Relaxed structures: I-42d CuInSe2(110) on F-43m BP(110)

2 cells of CuInSe2(110) on 6 of BP(110), with [1-10] along [1-1-1]; the film is strained by −4.2% and −4.5% in the plane and +4.5% along its normal. The learned potential PET-MAD placed the film on the substrate, for up to three pairs of terminations. DFT then relaxed up to 6 Å on each side of the interface, with the rest of the substrate held and the rest of the film rigid, and the same atoms of each slab alone.

The interface (84 B, 22 Cu, 22 In, 84 P and 44 Se atoms), relaxed in r2SCAN+rVV10:
256
Lattice="6.4021 4.527 0 -6.4021 9.0539 0 0 0 57.6" pbc="T T F"
P 0.001 1.087 6.588
P -3.201 5.614 6.588
P 0.001 5.614 6.588
P 3.201 5.614 6.588
P -3.201 10.141 6.588
P 0.001 10.141 6.588
B 1.602 2.029 7.059
B -1.599 6.556 7.059
B 1.602 6.556 7.059
B 4.803 6.556 7.059
B -1.6 11.083 7.059
B 1.602 11.083 7.059
B 0 0.004 8.306
P -1.6 3.427 8.329
P 1.601 3.427 8.329
P 4.802 3.427 8.329
B -3.201 4.531 8.306
B 0 4.531 8.306
B 3.201 4.531 8.306
P -4.801 7.954 8.329
P -1.6 7.954 8.329
P 1.601 7.954 8.329
B -3.201 9.058 8.306
B 0 9.058 8.306
P 0.001 1.128 9.927
B -1.6 2.262 9.94
B 1.602 2.262 9.94
P -3.2 5.655 9.927
P 0.001 5.655 9.927
P 3.202 5.655 9.927
B -4.801 6.789 9.94
B -1.599 6.789 9.94
B 1.601 6.789 9.94
P -3.2 10.182 9.927
P 0.001 10.182 9.927
B -1.599 11.316 9.94
B 0 0 11.533
P -1.601 3.395 11.533
P 1.6 3.395 11.533
P 4.802 3.395 11.533
B -3.201 4.527 11.533
B 0 4.527 11.533
B 3.201 4.527 11.533
P -4.802 7.922 11.533
P -1.601 7.922 11.533
P 1.6 7.922 11.533
B -3.201 9.054 11.533
B 0 9.054 11.533
P 0 1.132 13.134
B -1.6 2.264 13.134
B 1.6 2.264 13.134
P -3.201 5.659 13.134
P 0 5.659 13.134
P 3.201 5.659 13.134
B -4.802 6.79 13.134
B -1.6 6.79 13.134
B 1.601 6.79 13.134
P -3.201 10.186 13.134
P 0 10.186 13.134
B -1.6 11.317 13.134
B 0 0 14.734
P -1.601 3.395 14.734
P 1.6 3.395 14.734
P 4.802 3.395 14.734
B -3.201 4.527 14.734
B 0 4.527 14.734
B 3.201 4.527 14.734
P -4.802 7.922 14.734
P -1.601 7.922 14.734
P 1.6 7.922 14.734
B -3.201 9.054 14.734
B 0 9.054 14.734
P 0 1.132 16.335
B -1.6 2.264 16.335
B 1.6 2.264 16.335
P -3.201 5.659 16.335
P 0 5.659 16.335
P 3.201 5.659 16.335
B -4.802 6.79 16.335
B -1.6 6.79 16.335
B 1.601 6.79 16.335
P -3.201 10.186 16.335
P 0 10.186 16.335
B -1.6 11.317 16.335
B 0 0 17.935
P -1.601 3.395 17.935
P 1.6 3.395 17.935
P 4.802 3.395 17.935
B -3.201 4.527 17.935
B 0 4.527 17.935
B 3.201 4.527 17.935
P -4.802 7.922 17.935
P -1.601 7.922 17.935
P 1.6 7.922 17.935
B -3.201 9.054 17.935
B 0 9.054 17.935
P 0 1.132 19.536
B -1.6 2.264 19.536
B 1.6 2.264 19.536
P -3.201 5.659 19.536
P 0 5.659 19.536
P 3.201 5.659 19.536
B -4.802 6.79 19.536
B -1.6 6.79 19.536
B 1.601 6.79 19.536
P -3.201 10.186 19.536
P 0 10.186 19.536
B -1.6 11.317 19.536
B 0 0 21.136
P -1.601 3.395 21.136
P 1.6 3.395 21.136
P 4.802 3.395 21.136
B -3.201 4.527 21.136
B 0 4.527 21.136
B 3.201 4.527 21.136
P -4.802 7.922 21.136
P -1.601 7.922 21.136
P 1.6 7.922 21.136
B -3.201 9.054 21.136
B 0 9.054 21.136
P 0.005 1.131 22.727
B -1.596 2.262 22.725
B 1.604 2.264 22.739
P -3.204 5.656 22.731
P 3.201 5.666 22.732
B -4.798 6.791 22.739
B -1.602 6.788 22.736
B 1.595 6.793 22.741
P -0.002 10.194 22.737
B -1.603 11.324 22.745
P 0.001 5.656 22.751
P -3.198 10.184 22.756
B 0.01 0.017 24.331
P -1.6 3.395 24.317
P 1.617 3.396 24.34
P 4.799 3.411 24.346
B 3.193 4.536 24.325
P -4.8 7.93 24.342
P -1.596 7.914 24.339
B 3.195 9.042 24.32
B -0.012 9.054 24.329
B 0.008 4.514 24.361
P 1.582 7.917 24.355
B -3.191 9.054 24.382
P 0.044 1.17 25.914
P -3.191 5.652 25.907
P 3.178 5.677 25.916
B -1.586 6.761 25.913
B 4.803 6.757 25.878
P -0.028 10.218 25.939
B 1.597 11.287 25.937
B 1.642 2.305 25.953
P -0.008 5.613 26.004
B 1.577 6.791 25.978
P -3.2 10.191 26.016
B -1.609 11.356 25.977
B -0.015 8.871 27.285
B -3.183 4.503 27.443
P -4.886 7.996 27.439
B 0.061 0.136 27.523
P -1.68 3.327 27.452
P 4.859 3.584 27.479
B 3.226 4.604 27.526
B 0.015 4.368 27.612
P -1.613 7.828 27.566
P 1.604 7.982 27.595
B -3.182 8.946 27.599
P 1.637 3.324 27.664
Cu 0.899 1.485 28.921
Se 3.882 6.136 29.06
In -2.542 5.856 29.191
Se 0.984 11.007 29.237
Se 0.069 5.298 29.464
Cu 1.748 7.007 29.594
Se -3.232 9.585 29.593
In -1.615 11.563 29.691
In 1.072 3.537 31.113
Cu -1.999 8.335 31.237
Se 0.077 1.178 31.306
Se 0.443 8.204 31.322
Cu 4.089 6 31.525
Se 3.613 3.7 31.678
Se -2.533 6.075 31.798
In 1.358 10.551 31.91
Se -2.659 9.376 33.421
Se 3.636 7.215 33.5
Se 0.466 4.601 33.577
In 1.048 7.093 33.622
In -5.224 9.595 33.568
Cu -2.133 11.65 33.665
Cu -1.851 4.861 33.778
Se 0.225 11.705 33.864
Se 3.49 3.646 35.614
Se -2.912 5.91 35.614
Cu 1.127 3.794 35.744
In 4.322 6.076 35.743
In -2.081 8.34 35.743
Cu 1.127 10.584 35.744
Se 0.487 1.517 35.873
Se 0.487 8.307 35.873
Se 0.486 4.915 37.75
Se 0.486 11.706 37.75
In -2.082 4.942 37.88
Cu 1.128 7.191 37.884
Cu -5.274 9.455 37.884
In -2.082 11.732 37.88
Se 3.49 7.039 38.009
Se -2.912 9.302 38.009
Se 0.289 1.383 39.889
Se 0.289 8.173 39.889
In 1.121 3.813 40.018
Cu 4.328 6.057 40.018
Cu -2.074 8.321 40.018
In 1.121 10.603 40.018
Se 3.688 3.781 40.148
Se -2.714 6.044 40.148
Se 3.687 7.178 42.024
Se -2.715 9.442 42.024
Cu -2.073 4.928 42.158
In 1.119 7.205 42.154
In -5.283 9.469 42.154
Cu -2.073 11.718 42.158
Se 0.289 4.775 42.283
Se 0.289 11.566 42.283
Se 3.49 3.646 44.163
Se -2.912 5.91 44.163
Cu 1.127 3.794 44.292
In 4.322 6.076 44.292
In -2.081 8.34 44.292
Cu 1.127 10.584 44.292
Se 0.487 1.517 44.422
Se 0.487 8.307 44.422
Se 0.505 4.891 46.3
Se 0.505 11.681 46.3
In -2.059 4.962 46.408
Cu 1.161 7.175 46.396
Cu -5.241 9.438 46.396
In -2.059 11.752 46.408
Se 3.53 7.048 46.599
Se -2.872 9.311 46.599
Se 0.199 1.322 48.368
Se 0.199 8.112 48.368
In 1.093 3.704 48.55
In 1.093 10.495 48.55
Se 3.675 3.858 48.618
Se -2.727 6.122 48.618
Cu 4.208 6.261 48.821
Cu -2.194 8.524 48.821
Cu -1.813 4.503 50.003
Cu -1.813 11.293 50.003
In 1.593 6.843 50.101
In -4.809 9.107 50.101
Se 0.403 4.703 50.827
Se 0.403 11.494 50.827
Se 3.875 7.089 51.028
Se -2.527 9.353 51.028

The strained slab of I-42d CuInSe2(110) alone (22 Cu, 22 In and 44 Se atoms), relaxed in r2SCAN+rVV10:
88
Lattice="6.4021 4.527 0 -6.4021 9.0539 0 0 0 35.84" pbc="T T F"
Se 3.486 6.851 6.904
Se -2.916 9.114 6.904
Se 0.509 4.815 7.109
Se 0.509 11.606 7.109
In -1.911 4.395 7.818
In -1.911 11.185 7.818
Cu 1.432 6.823 7.944
Cu -4.97 9.086 7.944
Cu 4.163 6.255 9.103
Cu -2.239 8.518 9.103
Se 0.204 1.43 9.326
Se 0.204 8.22 9.326
In 1.222 3.813 9.386
In 1.222 10.604 9.386
Se 3.776 3.87 9.568
Se -2.626 6.133 9.568
Se 3.663 7.16 11.337
Se -2.739 9.423 11.337
Cu -2.075 4.91 11.542
In 1.09 7.198 11.532
In -5.312 9.462 11.532
Cu -2.075 11.7 11.542
Se 0.296 4.759 11.64
Se 0.296 11.549 11.64
Se 3.48 3.656 13.518
Se -2.922 5.919 13.518
Cu 1.117 3.803 13.648
In 4.312 6.086 13.647
In -2.09 8.349 13.647
Cu 1.117 10.594 13.648
Se 0.478 1.527 13.777
Se 0.478 8.317 13.777
Se 0.477 4.925 15.654
Se 0.477 11.715 15.654
In -2.091 4.951 15.784
Cu 1.118 7.201 15.788
Cu -5.284 9.465 15.788
In -2.091 11.742 15.784
Se 3.48 7.048 15.913
Se -2.922 9.312 15.913
Se 0.279 1.392 17.792
Se 0.279 8.183 17.792
In 1.111 3.822 17.922
Cu 4.318 6.067 17.922
Cu -2.084 8.33 17.922
In 1.111 10.613 17.922
Se 3.679 3.79 18.051
Se -2.724 6.054 18.051
Se 3.678 7.188 19.928
Se -2.724 9.452 19.928
Cu -2.083 4.938 20.062
In 1.11 7.215 20.058
In -5.293 9.478 20.058
Cu -2.083 11.728 20.062
Se 0.279 4.785 20.187
Se 0.279 11.575 20.187
Se 3.48 3.656 22.067
Se -2.922 5.919 22.067
Cu 1.117 3.803 22.196
In 4.312 6.086 22.196
In -2.09 8.349 22.196
Cu 1.117 10.594 22.196
Se 0.478 1.527 22.326
Se 0.478 8.317 22.326
Se 0.495 4.9 24.203
Se 0.495 11.691 24.203
In -2.069 4.971 24.312
Cu 1.152 7.184 24.3
Cu -5.25 9.448 24.3
In -2.069 11.762 24.312
Se 3.521 7.058 24.503
Se -2.881 9.321 24.503
Se 0.19 1.331 26.272
Se 0.19 8.122 26.272
In 1.083 3.714 26.454
Se 3.665 3.868 26.522
Se -2.737 6.131 26.522
In 1.083 10.504 26.454
Cu 4.199 6.271 26.725
Cu -2.203 8.534 26.725
Cu -1.822 4.513 27.907
Cu -1.822 11.303 27.907
In 1.583 6.853 28.005
In -4.819 9.117 28.005
Se 0.393 4.713 28.731
Se 0.393 11.503 28.731
Se 3.865 7.099 28.932
Se -2.537 9.362 28.932
